Relaxed structures: Fd-3m TiW(110) [bcc (110)] on F-43m ZnS(110)

2 cells of TiW(110) on 3 of ZnS(110), with [001] along [1-1-2]; the film is strained by +3.7% and +3.7% in the plane and −4.1% along its normal. The learned potential PET-MAD placed the film on the substrate, for up to three pairs of terminations. DFT then relaxed up to 6 Å on each side of the interface, with the rest of the substrate held and the rest of the film rigid, and the same atoms of each slab alone.

The strained slab of Fd-3m TiW(110) [bcc (110)] alone (24 Ti and 24 W atoms), relaxed in r2SCAN+rVV10:
48
Lattice="3.7975 5.3705 0 -7.595 5.3705 0 0 0 24" pbc="T T F"
Ti -2.87 3.253 6.646
Ti 0.066 3.377 6.646
Ti -6.668 5.938 6.646
Ti -3.731 6.063 6.646
W 1.884 5.948 6.796
W -0.89 6.054 6.795
W -1.914 8.633 6.796
W -4.688 8.739 6.795
W -0.934 1.965 8.737
W -4.731 4.65 8.737
W -1.871 4.668 8.737
W -5.668 7.353 8.737
Ti 0.982 4.674 8.808
Ti 0.011 7.329 8.807
Ti -2.815 7.359 8.808
Ti -3.786 10.014 8.807
Ti -2.813 3.334 10.915
Ti 0.01 3.299 10.915
Ti -6.611 6.02 10.915
Ti -3.788 5.984 10.915
W -0.946 5.975 10.947
W 1.94 6.029 10.947
W -4.744 8.66 10.947
W -1.857 8.714 10.947
W -0.932 1.965 13.068
W -4.73 4.65 13.068
W -1.87 4.668 13.068
Ti 0.974 4.664 13.068
Ti -2.824 7.349 13.068
Ti 0.02 7.34 13.067
W -5.668 7.353 13.068
Ti -3.778 10.026 13.067
Ti -2.813 3.33 15.217
Ti 0.012 3.298 15.219
Ti -6.611 6.015 15.217
Ti -3.785 5.983 15.219
W -0.931 5.99 15.264
W 1.93 6.006 15.263
W -4.728 8.675 15.264
W -1.867 8.692 15.263
W -0.906 1.981 17.244
W -1.884 4.631 17.241
W -4.704 4.666 17.244
W -5.682 7.317 17.241
Ti 0.956 4.626 17.385
Ti -2.842 7.311 17.385
Ti 0.049 7.372 17.382
Ti -3.749 10.057 17.382
